Relaxed structures from a DFT study of these cases:
- solid C8H28N8Si (SMILES CN(C)N[Si](NN(C)C)(NN(C)C)NN(C)C); molecular crystal, 4 formula units per primitive cell
- gaseous C8H28N8Si (SMILES CN(C)N[Si](NN(C)C)(NN(C)C)NN(C)C); 4 formula units per primitive cell

They can include metastable forms, forms that only their symmetry keeps from distorting, and reference structures, such as a clean host or a free molecule. Many lattices were held, and may come from another functional.

The crystal (C8H28N8Si), relaxed in rev-vdW-DF2 with the lattice free:
{"group": "P2/c", "cell": {"a": 18.106, "b": 4.945, "c": 18.192, "beta": 109.78}, "sites": [["C", "4g", 0.0724, 0.4252, 0.5938], ["C", "4g", 0.1228, 0.0066, 0.9501], ["C", "4g", 0.1678, 0.3326, 0.1965], ["C", "4g", 0.1956, 0.2141, 0.877], ["C", "4g", 0.295, 0.0859, 0.6601], ["C", "4g", 0.3415, 0.3453, 0.5733], ["C", "4g", 0.3717, 0.4959, 0.8572], ["C", "4g", 0.4778, 0.2247, 0.4336], ["H", "4g", 0.0159, 0.291, 0.1801], ["H", "4g", 0.027, 0.2676, 0.5808], ["H", "4g", 0.0448, 0.3841, 0.0643], ["H", "4g", 0.0649, 0.0078, 0.457], ["H", "4g", 0.0806, 0.0836, 0.294], ["H", "4g", 0.1183, 0.3657, 0.5698], ["H", "4g", 0.1413, 0.2018, 0.4403], ["H", "4g", 0.1443, 0.1328, 0.1707], ["H", "4g", 0.1652, 0.0879, 0.0045], ["H", "4g", 0.1905, 0.3401, 0.8259], ["H", "4g", 0.1933, 0.3068, 0.2601], ["H", "4g", 0.2146, 0.3965, 0.1742], ["H", "4g", 0.2201, 0.0136, 0.8688], ["H", "4g", 0.2349, 0.1546, 0.628], ["H", "4g", 0.2368, 0.3085, 0.9299], ["H", "4g", 0.2819, 0.4245, 0.5431], ["H", "4g", 0.3005, 0.0537, 0.7216], ["H", "4g", 0.3048, 0.1121, 0.1355], ["H", "4g", 0.3334, 0.323, 0.337], ["H", "4g", 0.3494, 0.1595, 0.5418], ["H", "4g", 0.354, 0.3422, 0.811], ["H", "4g", 0.3627, 0.4167, 0.9102], ["H", "4g", 0.3852, 0.4957, 0.5707], ["H", "4g", 0.4358, 0.1854, 0.2799], ["H", "4g", 0.4451, 0.0312, 0.6723], ["H", "4g", 0.4454, 0.0331, 0.4119], ["H", "4g", 0.4591, 0.1825, 0.0514], ["H", "4g", 0.4667, 0.2889, 0.4868], ["N", "4g", 0.0473, 0.4566, 0.2091], ["N", "4g", 0.062, 0.088, 0.8152], ["N", "4g", 0.1065, 0.4609, 0.6783], ["N", "4g", 0.1185, 0.1879, 0.8855], ["N", "4g", 0.351, 0.2901, 0.6549], ["N", "4g", 0.4286, 0.1988, 0.697], ["N", "4g", 0.4545, 0.4381, 0.3749], ["N", "4g", 0.4696, 0.3496, 0.3067], ["Si", "2e", 0, 0.3137, 0.75], ["Si", "2f", 0.5, 0.4243, 0.75]]}

A free molecule (8 C, 28 H, 8 N and 1 Si atoms), relaxed in rev-vdW-DF2:
45
pbc="F F F"
H -1.587 -1.333 1.205
H 1.285 -0.852 1.836
H 0.529 -0.096 -2.336
H -0.227 2.28 -0.705
H -3.73 -1.433 -0.062
H -3.576 -1.831 -1.81
H -2.94 -0.277 -1.181
H -0.903 -3.823 -0.326
H -2.4 -3.878 -1.311
H -2.497 -3.571 0.457
H 3.556 0.173 1.816
H 3.595 1.962 1.628
H 3.03 0.927 0.277
H 0.577 1.459 3.616
H 2.176 2.265 3.557
H 2.071 0.492 3.829
H 0.866 -2.8 -1.235
H 2.526 -3.106 -1.841
H 1.283 -2.395 -2.931
H 2.838 -0.445 -3.308
H 4.014 -1.241 -2.207
H 3.447 0.424 -1.863
H -0.956 2.15 2.14
H -2.544 2.975 2.023
H -1.108 3.654 1.177
H -2.413 3.524 -0.978
H -3.79 2.855 -0.04
H -3.121 1.939 -1.427
N -1.769 -1.958 -0.745
N 1.66 1.17 1.843
N 2.073 -1.098 -1.42
N -1.964 1.886 0.323
N -1.065 -1.327 0.315
N 0.886 0.033 1.486
N 0.98 -0.19 -1.413
N -0.801 1.484 -0.388
C -3.076 -1.342 -0.96
C -1.899 -3.382 -0.466
C 3.035 1.051 1.366
C 1.619 1.356 3.287
C 1.665 -2.421 -1.884
C 3.149 -0.562 -2.243
C -1.625 2.713 1.478
C -2.869 2.588 -0.578
Si 0 0 0
